Relaxed structures: I-43d Bi4Si3O12(100) on Pmc21 AlInN2(010) [wurtzite (10-10)]

1 cell of Bi4Si3O12(100) on 6 of AlInN2(010), with [001] along [100]; the film is strained by +4.9% and −3.7% in the plane and +0.2% along its normal. The learned potential PET-MAD placed the film on the substrate, for up to three pairs of terminations. DFT then relaxed up to 6 Å on each side of the interface, with the rest of the substrate held and the rest of the film rigid, and the same atoms of each slab alone.

The interface (48 Al, 32 Bi, 48 In, 96 N, 96 O and 24 Si atoms), relaxed in r2SCAN+rVV10:
344
Lattice="9.8641 0 0 0 10.7364 0 0 0 57.6" pbc="T T F"
N 0 3.134 7.037
N 3.288 3.134 7.037
N 6.576 3.134 7.037
N 0 8.502 7.037
N 3.288 8.502 7.037
N 6.576 8.502 7.037
In 3.286 5.17 7.196
In 6.574 5.17 7.196
In 9.862 5.17 7.196
In 3.286 10.538 7.196
In 6.574 10.538 7.196
In 9.862 10.538 7.196
Al 1.645 2.661 7.82
Al 4.933 2.661 7.82
Al 8.22 2.661 7.82
Al 1.645 8.029 7.82
Al 4.933 8.029 7.82
Al 8.22 8.029 7.82
N 1.642 0.783 8.059
N 4.93 0.783 8.059
N 8.218 0.783 8.059
N 1.642 6.151 8.059
N 4.93 6.151 8.059
N 8.218 6.151 8.059
N 1.643 3.475 9.585
N 4.931 3.475 9.585
N 8.219 3.475 9.585
N 1.643 8.843 9.585
N 4.931 8.843 9.585
N 8.219 8.843 9.585
Al 1.644 5.346 9.8
Al 4.932 5.346 9.8
Al 8.22 5.346 9.8
Al 1.644 10.714 9.8
Al 4.932 10.714 9.8
Al 8.22 10.714 9.8
N -0.001 0.509 10.616
N 3.287 0.509 10.616
N 6.575 0.509 10.616
N -0.001 5.878 10.616
N 3.287 5.878 10.616
N 6.575 5.878 10.616
In 3.287 2.694 10.68
In 6.575 2.694 10.68
In 9.863 2.694 10.68
In 3.287 8.062 10.68
In 6.575 8.062 10.68
In 9.863 8.062 10.68
In 0 5.364 12.71
In 3.288 5.364 12.71
In 6.576 5.364 12.71
In 0 10.732 12.71
In 3.288 10.732 12.71
In 6.576 10.732 12.71
N 0 3.183 12.79
N 3.288 3.183 12.79
N 6.576 3.183 12.79
N 0 8.551 12.79
N 3.288 8.551 12.79
N 6.576 8.551 12.79
Al 1.644 2.673 13.654
Al 4.932 2.673 13.654
Al 8.22 2.673 13.654
Al 1.644 8.041 13.654
Al 4.932 8.041 13.654
Al 8.22 8.041 13.654
N 1.644 0.796 13.806
N 4.932 0.796 13.806
N 8.22 0.796 13.806
N 1.644 6.165 13.806
N 4.932 6.165 13.806
N 8.22 6.165 13.806
N 1.644 3.481 15.35
N 4.932 3.481 15.35
N 8.22 3.481 15.35
N 1.644 8.849 15.35
N 4.932 8.849 15.35
N 8.22 8.849 15.35
Al 1.644 5.357 15.502
Al 4.932 5.357 15.502
Al 8.22 5.357 15.502
Al 1.644 10.725 15.502
Al 4.932 10.725 15.502
Al 8.22 10.725 15.502
N 0 0.499 16.366
N 3.288 0.499 16.366
N 6.576 0.499 16.366
In 0 2.68 16.445
In 3.288 2.68 16.445
In 6.576 2.68 16.445
N 0 5.867 16.366
N 3.288 5.867 16.366
N 6.576 5.867 16.366
In 0 8.048 16.445
In 3.288 8.048 16.445
In 6.576 8.048 16.445
In 0 5.364 18.473
In 3.288 5.364 18.473
In 6.576 5.364 18.473
In 0 10.732 18.473
In 3.288 10.732 18.473
In 6.576 10.732 18.473
N 0 3.183 18.552
N 3.288 3.183 18.552
N 6.576 3.183 18.552
N 0 8.551 18.552
N 3.288 8.551 18.552
N 6.576 8.551 18.552
Al 1.644 2.673 19.416
Al 4.932 2.673 19.416
Al 8.22 2.673 19.416
Al 1.644 8.041 19.416
Al 4.932 8.041 19.416
Al 8.22 8.041 19.416
N 1.644 0.796 19.568
N 4.932 0.796 19.568
N 8.22 0.796 19.568
N 1.644 6.165 19.568
N 4.932 6.165 19.568
N 8.22 6.165 19.568
N 1.644 3.481 21.112
N 4.932 3.481 21.112
N 8.22 3.481 21.112
N 1.644 8.849 21.112
N 4.932 8.849 21.112
N 8.22 8.849 21.112
Al 1.644 5.357 21.264
Al 4.932 5.357 21.264
Al 8.22 5.357 21.264
Al 1.644 10.725 21.264
Al 4.932 10.725 21.264
Al 8.22 10.725 21.264
N 0 0.499 22.128
N 3.288 0.499 22.128
N 6.576 0.499 22.128
N 0 5.867 22.128
N 3.288 5.867 22.128
N 6.576 5.867 22.128
In 0 2.68 22.207
In 3.288 2.68 22.207
In 6.576 2.68 22.207
In 0 8.048 22.207
In 3.288 8.048 22.207
In 6.576 8.048 22.207
In 3.283 0.012 24.241
In 6.576 5.349 24.238
In 3.313 5.369 24.248
In 9.855 5.36 24.223
In 0.011 0.029 24.261
In 6.573 0.024 24.266
N 3.271 3.186 24.314
N 6.58 3.172 24.313
N 9.842 3.188 24.307
N 0.012 8.572 24.297
N 3.304 8.566 24.288
N 6.577 8.567 24.302
Al 4.929 2.637 25.147
Al 1.669 8.062 25.108
Al 4.928 8.06 25.136
Al 8.231 8.055 25.094
Al 1.607 2.669 25.17
Al 8.22 2.655 25.213
N 8.229 0.788 25.337
N 1.634 6.187 25.276
N 1.671 0.805 25.368
N 4.901 0.769 25.371
N 4.969 6.184 25.357
N 8.214 6.174 25.351
N 4.958 3.435 26.811
N 1.732 8.914 26.809
N 8.211 8.899 26.805
N 8.226 3.434 26.931
N 1.523 3.472 26.866
N 4.915 8.862 26.874
Al 1.656 5.341 26.975
Al 8.254 5.294 27.036
Al 4.972 0.029 27.148
Al 1.635 0.062 27.127
Al 8.218 0.066 27.125
Al 4.909 5.275 27.058
In 6.605 7.87 27.623
In 0.036 8.099 27.672
In 3.254 2.811 27.826
N 3.259 5.718 27.788
N 0.047 5.971 27.819
In 3.297 7.818 27.791
N 0.013 0.497 27.941
N 6.586 0.5 27.906
N 6.576 5.782 27.922
In 6.531 2.585 28.027
N 3.289 0.658 28.109
In 9.836 2.622 28.134
O 5.769 3.95 29.53
Si 6.945 5.292 29.649
O 8.316 4.365 29.679
O 3.03 8.707 29.657
O 7.898 6.899 29.795
O 0.916 3.583 29.92
Bi 0.068 5.727 30.051
O 4.553 6.624 30.255
Bi 3.087 0.361 30.391
Bi 6.519 8.503 30.574
O 5.046 0.921 30.882
Si 3.535 7.738 30.852
O 2.755 2.389 31.211
Bi 4.529 4.636 31.245
O 6.534 5.385 31.307
O 7.289 10.325 31.287
Si 1.334 3.132 31.469
O 2.289 7.067 31.577
O 4.522 8.692 31.763
Si 6.177 0.58 31.982
O 0.145 2.26 32.157
O 1.533 4.437 32.447
O 9.539 6.81 32.399
O 7.087 1.827 32.478
O 7.064 7.899 32.463
Bi 9.281 0.351 32.838
Bi 7.682 3.893 32.858
O 1.423 10.57 33.241
Si 8.356 7.376 33.319
O 5.586 10.574 33.346
O 5.609 3.995 33.379
Bi 1.679 6.409 33.457
O 3.889 5.84 33.66
Bi 5.156 8.469 33.897
O 3.1 8.789 34.143
O 7.783 6.11 34.192
O 8.826 8.668 34.2
Si 4.688 4.716 34.532
Si 2.211 10.084 34.557
O 9.033 0.924 34.915
O 7.728 3.317 34.985
O 2.993 0.666 35.171
O 3.811 3.488 35.17
Bi 5.088 1.147 35.391
Bi 1.718 3.006 35.389
Si 8.336 2.077 35.842
O 5.469 5.421 35.791
O 1.334 9.471 35.791
O 1.538 5.167 35.922
O 5.263 9.717 35.919
Bi 7.556 5.684 36.277
Bi 9.11 9.207 36.277
O 9.618 7.046 36.518
O 7.051 7.844 36.52
O 7.171 1.39 36.747
O 9.5 2.76 36.75
Si 0.942 6.104 37.122
Si 5.86 8.784 37.123
O 4.601 1.477 37.488
O 2.2 2.676 37.49
O 2.1 7.072 37.735
O 4.705 7.813 37.736
Bi 4.169 5.678 37.981
Bi 2.633 9.204 37.979
O 0.39 5.154 38.334
O 6.413 9.736 38.332
Si 3.401 2.076 38.409
O 6.244 5.371 38.444
O 0.558 9.518 38.444
Bi 6.646 1.142 38.853
Bi 0.16 3.01 38.857
O 8.716 0.636 39.058
O 7.953 3.515 39.063
O 2.846 0.823 39.297
O 3.96 3.33 39.294
Si 7.104 4.76 39.687
Si 9.564 10.131 39.687
O 4.045 6.233 40.086
O 2.755 8.655 40.088
O 7.925 6.034 40.302
O 8.742 8.856 40.301
Bi 0.156 6.516 40.521
Bi 6.65 8.374 40.52
O 0.537 0.053 40.922
O 6.266 4.103 40.922
O 0.331 4.349 41.049
Si 3.404 7.445 40.973
O 6.47 10.535 41.052
Bi 2.624 0.316 41.408
Bi 4.178 3.839 41.408
O 4.686 1.678 41.649
O 2.119 2.475 41.651
O 2.239 6.758 41.878
O 4.568 8.128 41.881
Si 5.874 0.736 42.253
Si 0.928 3.416 42.254
O 9.533 6.846 42.619
O 7.132 8.044 42.621
O 7.032 1.704 42.865
O 9.637 2.445 42.867
Bi 9.101 0.31 43.111
Bi 7.565 3.836 43.11
O 1.48 4.368 43.463
Si 8.333 7.444 43.539
O 5.322 10.522 43.465
O 1.312 0.003 43.575
O 5.491 4.149 43.575
Bi 1.714 6.51 43.984
Bi 5.092 8.379 43.987
O 3.784 6.004 44.189
O 3.02 8.883 44.194
O 7.778 6.191 44.428
O 8.892 8.698 44.425
Si 4.591 4.72 44.797
Si 2.211 10.156 44.809
O 9.014 0.877 45.22
O 7.588 3.288 45.188
O 3.038 0.717 45.327
O 3.716 3.448 45.291
Bi 1.681 2.734 45.556
Bi 5.22 1.268 45.728
Si 8.341 2.112 46.092
O 5.392 5.296 46.119
O 1.385 9.602 46.133
O 5.198 9.723 46.246
Bi 7.637 5.673 46.478
O 9.811 7.025 46.526
Bi 9.104 9.146 46.536
O 1.896 5.09 46.627
O 7.035 7.781 46.587
O 9.509 2.979 46.808
O 7.131 1.427 46.949
Si 5.834 8.654 47.331
O 1.925 1.862 47.544
Si 0.85 6.079 47.547
O 4.647 2.14 47.59
Bi 3.777 5.577 47.915
O 4.677 7.641 47.877
Bi 2.603 9.426 48.202
O 2.074 6.911 48.291
O 9.7 5.269 48.442
O 9.066 0.905 48.504
Si 3.323 1.929 48.49
O 6.613 9.48 48.479
Bi 0.574 2.908 49.03
O 0.671 9.518 49.038
O 3.453 0.446 49.148
Bi 7.018 0.64 49.213
O 2.916 3.309 49.284
Si 9.779 0.053 49.773
O 0.9 1.168 50.378
O 8.418 10.374 50.544

The strained slab of I-43d Bi4Si3O12(100) alone (32 Bi, 96 O and 24 Si atoms), relaxed in r2SCAN+rVV10:
152
Lattice="9.8641 0 0 0 10.7364 0 0 0 35.84" pbc="T T F"
O 5.979 4.912 7.079
O 7.776 6.989 7.761
O 3.849 6.903 7.967
Si 7.149 5.509 8.053
O 8.455 4.615 8.389
Bi 4.413 4.949 8.538
Bi 0.226 6.022 8.553
Bi 6.332 8.475 8.648
O 2.528 9.198 8.762
O 1.256 4.235 9.028
Si 3.215 7.826 9.193
O 6.952 10.448 9.273
O 6.215 5.631 9.446
Bi 2.51 0.605 9.509
O 4.574 0.905 9.568
O 2.239 6.777 9.964
O 4.582 8.192 10.048
Si 5.969 0.519 10.292
Si 1.194 3.41 10.423
O 9.728 2.426 10.544
O 9.467 6.697 10.497
O 2.51 2.505 10.621
O 7.168 8.062 10.561
O 6.964 1.719 10.838
Bi 9.006 0.487 11.057
Bi 7.494 3.954 11.135
O 1.434 10.622 11.427
Si 8.341 7.393 11.456
O 5.483 4.115 11.587
O 5.623 10.391 11.643
O 1.077 4.468 11.667
Bi 1.672 6.529 12.057
Bi 5.175 8.312 12.143
O 3.724 5.978 12.21
O 3.12 8.84 12.309
O 7.738 6.158 12.366
O 8.946 8.592 12.386
Si 4.615 4.742 12.786
Si 2.215 10.097 12.792
O 8.977 0.884 13.146
O 7.718 3.303 13.206
O 2.987 0.66 13.41
O 3.805 3.483 13.409
Bi 5.083 1.142 13.63
Bi 1.713 3 13.628
O 5.463 5.415 14.03
O 1.329 9.466 14.03
Si 8.33 2.072 14.081
O 1.533 5.162 14.161
O 5.258 9.712 14.158
Bi 7.551 5.678 14.516
Bi 9.105 9.202 14.516
O 9.612 7.04 14.757
O 7.046 7.838 14.759
O 7.166 1.384 14.986
O 9.495 2.754 14.989
Si 0.936 6.098 15.361
Si 5.855 8.779 15.362
O 4.595 1.472 15.727
O 2.194 2.671 15.729
O 2.094 7.067 15.974
O 4.7 7.808 15.975
Bi 4.164 5.673 16.22
Bi 2.628 9.199 16.218
Si 3.396 2.071 16.648
O 0.384 5.148 16.573
O 6.407 9.73 16.571
O 6.239 5.365 16.683
O 0.553 9.512 16.683
Bi 6.64 1.136 17.092
Bi 0.154 3.005 17.096
O 8.71 0.63 17.297
O 7.947 3.509 17.302
O 2.841 0.818 17.536
O 3.955 3.325 17.533
Si 7.099 4.754 17.926
Si 9.559 10.125 17.926
O 4.039 6.228 18.325
O 2.75 8.65 18.327
O 7.919 6.029 18.541
O 8.737 8.851 18.54
Bi 0.15 6.51 18.76
Bi 6.645 8.368 18.759
O 0.531 0.047 19.161
O 6.261 4.097 19.161
Si 3.398 7.44 19.212
O 0.326 4.344 19.288
O 6.465 10.53 19.291
Bi 2.619 0.31 19.647
Bi 4.173 3.833 19.647
O 4.68 1.672 19.888
O 2.114 2.47 19.89
O 2.234 6.752 20.117
O 4.563 8.122 20.12
Si 5.868 0.73 20.492
Si 0.923 3.411 20.493
O 9.527 6.84 20.858
O 7.126 8.039 20.86
O 7.026 1.698 21.105
O 9.632 2.439 21.106
Bi 7.56 3.831 21.349
Bi 9.096 0.305 21.35
O 1.475 4.362 21.702
O 5.316 10.516 21.704
O 5.485 4.144 21.814
Si 8.328 7.439 21.778
O 1.307 10.733 21.814
Bi 1.708 6.505 22.223
Bi 5.086 8.373 22.226
O 3.778 5.999 22.427
O 3.015 8.877 22.433
O 7.773 6.186 22.667
O 8.887 8.693 22.664
Si 4.585 4.714 23.036
Si 2.206 10.15 23.048
O 7.582 3.282 23.427
O 9.008 0.872 23.459
O 3.711 3.442 23.53
O 3.032 0.711 23.566
Bi 1.676 2.728 23.795
Bi 5.214 1.262 23.967
Si 8.336 2.106 24.331
O 5.387 5.291 24.358
O 1.38 9.596 24.372
O 5.192 9.717 24.485
Bi 7.632 5.667 24.717
O 9.806 7.019 24.765
O 7.029 7.775 24.826
Bi 9.099 9.14 24.775
O 1.891 5.085 24.866
O 9.504 2.974 25.047
O 7.125 1.422 25.188
Si 5.829 8.649 25.57
O 1.92 1.857 25.783
O 4.641 2.134 25.829
Si 0.844 6.074 25.786
O 4.672 7.636 26.116
Bi 3.772 5.571 26.154
Bi 2.598 9.42 26.441
O 2.068 6.906 26.53
O 9.06 0.9 26.743
Si 3.317 1.923 26.729
O 9.695 5.263 26.681
O 6.607 9.475 26.718
Bi 0.569 2.902 27.269
O 0.665 9.513 27.277
O 3.448 0.441 27.387
Bi 7.013 0.635 27.452
O 2.911 3.303 27.523
Si 9.774 0.047 28.012
O 0.895 1.162 28.617
O 8.413 10.369 28.783
